Relaxed structures: monolayer PtS2 on Ti(0001)

The learned potential PET-MAD placed the sheet on the contact. DFT then relaxed the sheet and the contact's outer planes.

The sheet on a slab of the contact (Pt9S18Ti52), relaxed in r2SCAN+rVV10:
79
Lattice="10.5698 0 0 -5.2849 9.1538 0 0 0 25.9199" pbc="T T F"
Ti 4.472 0.235 7.047
Ti 7.318 0.939 7.047
Ti -0.406 1.643 7.047
Ti 2.439 2.347 7.047
Ti 5.285 3.051 7.047
Ti 8.131 3.755 7.047
Ti 0.407 4.46 7.047
Ti 3.252 5.164 7.047
Ti 6.098 5.868 7.047
Ti -1.626 6.572 7.047
Ti 1.22 7.276 7.047
Ti 4.065 7.98 7.047
Ti -3.659 8.684 7.047
Ti 0 0 9.198
Ti 2.846 0.704 9.198
Ti 5.691 1.408 9.198
Ti 8.537 2.112 9.198
Ti 0.813 2.817 9.198
Ti 3.659 3.521 9.198
Ti 6.505 4.225 9.198
Ti -1.22 4.929 9.198
Ti 1.626 5.633 9.198
Ti 4.472 6.337 9.198
Ti -3.252 7.041 9.198
Ti -0.407 7.745 9.198
Ti 2.439 8.45 9.198
Ti 4.472 0.235 11.598
Ti 7.318 0.939 11.598
Ti -0.406 1.643 11.598
Ti 2.439 2.347 11.598
Ti 5.285 3.051 11.598
Ti 8.131 3.755 11.598
Ti 0.407 4.46 11.598
Ti 3.252 5.164 11.598
Ti 6.098 5.868 11.598
Ti -1.626 6.572 11.598
Ti 1.22 7.276 11.598
Ti 4.065 7.98 11.598
Ti -3.659 8.684 11.598
Ti 0 0 13.829
Ti 2.762 0.931 13.813
Ti 5.664 1.459 13.796
Ti 8.383 1.926 13.812
Ti 3.718 3.519 13.795
Ti 6.474 4.174 13.796
Ti 4.71 6.296 13.812
Ti 0.563 2.807 13.873
Ti -3.135 7.263 13.874
Ti 2.573 8.237 13.871
Ti -1.348 4.954 13.958
Ti 1.668 5.509 13.958
Ti -0.32 7.843 13.958
S 6.55 0.108 15.509
S 5.285 3.051 15.52
S 2.105 3.426 15.508
S 7.202 5.617 15.51
S -1.274 3.007 15.645
S 0 6.102 15.558
S 3.317 6.545 15.644
S -2.041 8.754 15.646
S 5.285 9.151 16.222
Pt -1.685 4.963 17.084
Pt 1.829 5.21 17.084
Pt -0.141 8.131 17.084
Pt 0.093 2.028 17.354
Pt -3.572 8.055 17.352
Pt 3.482 8.216 17.357
S 0.14 4.144 18.339
S -1.762 6.958 18.339
S 1.625 7.199 18.34
S 8.706 1.032 18.64
S 1.828 1.095 18.639
Pt 6.728 2.131 18.56
Pt 3.768 2.259 18.559
Pt 5.359 4.757 18.557
S 5.322 7.02 18.638
S 5.167 0.536 18.853
S 7.522 4.204 18.852
S 3.167 4.408 18.851

The sheet on a slab of the contact (Pt9S18Ti65), relaxed in r2SCAN+rVV10:
92
Lattice="10.5698 0 0 -5.2849 9.1538 0 0 0 28.254" pbc="T T F"
Ti 0 0 7.066
Ti 2.846 0.704 7.066
Ti 5.691 1.408 7.066
Ti 8.537 2.112 7.066
Ti 0.813 2.817 7.066
Ti 3.659 3.521 7.066
Ti 6.505 4.225 7.066
Ti -1.22 4.929 7.066
Ti 1.626 5.633 7.066
Ti 4.472 6.337 7.066
Ti -3.252 7.041 7.066
Ti -0.407 7.745 7.066
Ti 2.439 8.45 7.066
Ti 4.472 0.235 9.217
Ti 7.318 0.939 9.217
Ti -0.406 1.643 9.217
Ti 2.439 2.347 9.217
Ti 5.285 3.051 9.217
Ti 8.131 3.755 9.217
Ti 0.407 4.46 9.217
Ti 3.252 5.164 9.217
Ti 6.098 5.868 9.217
Ti -1.626 6.572 9.217
Ti 1.22 7.276 9.217
Ti 4.065 7.98 9.217
Ti -3.659 8.684 9.217
Ti 0 0 11.599
Ti 2.846 0.704 11.599
Ti 5.691 1.408 11.599
Ti 8.537 2.112 11.599
Ti 0.813 2.817 11.599
Ti 3.659 3.521 11.599
Ti 6.505 4.225 11.599
Ti -1.22 4.929 11.599
Ti 1.626 5.633 11.599
Ti 4.472 6.337 11.599
Ti -3.252 7.041 11.599
Ti -0.407 7.745 11.599
Ti 2.439 8.45 11.599
Ti 4.472 0.235 13.897
Ti 7.318 0.939 13.897
Ti -0.406 1.643 13.897
Ti 2.439 2.347 13.897
Ti 5.285 3.051 13.897
Ti 8.131 3.755 13.897
Ti 0.407 4.46 13.897
Ti 3.252 5.164 13.897
Ti 6.098 5.868 13.897
Ti -1.626 6.572 13.897
Ti 1.22 7.276 13.897
Ti 4.065 7.98 13.897
Ti -3.659 8.684 13.897
Ti 5.656 1.463 16.107
Ti 3.725 3.523 16.106
Ti 6.475 4.166 16.107
Ti -0.001 -0.001 16.172
Ti 2.757 0.941 16.156
Ti 8.377 1.915 16.155
Ti 0.558 2.802 16.203
Ti 4.722 6.296 16.155
Ti -3.136 7.269 16.205
Ti 2.578 8.235 16.201
Ti -1.35 4.948 16.285
Ti 1.674 5.509 16.285
Ti -0.324 7.848 16.286
S 6.545 0.113 17.82
S 5.285 3.05 17.835
S 2.113 3.428 17.82
S 7.2 5.608 17.822
S 0.001 6.101 17.875
S -1.269 3.005 17.973
S 3.315 6.549 17.971
S -2.044 8.75 17.974
S 5.286 9.15 18.561
Pt -1.687 4.962 19.406
Pt 1.831 5.207 19.405
Pt -0.139 8.133 19.407
Pt 0.091 2.028 19.687
Pt -3.569 8.056 19.685
Pt 3.483 8.211 19.691
S 0.142 4.147 20.661
S -1.758 6.955 20.661
S 1.621 7.197 20.662
Pt 6.727 2.128 20.89
Pt 3.769 2.261 20.887
Pt 5.363 4.754 20.886
S 8.703 1.027 20.973
S 1.828 1.099 20.97
S 5.328 7.016 20.97
S 5.165 0.534 21.18
S 7.525 4.2 21.178
S 3.169 4.41 21.177
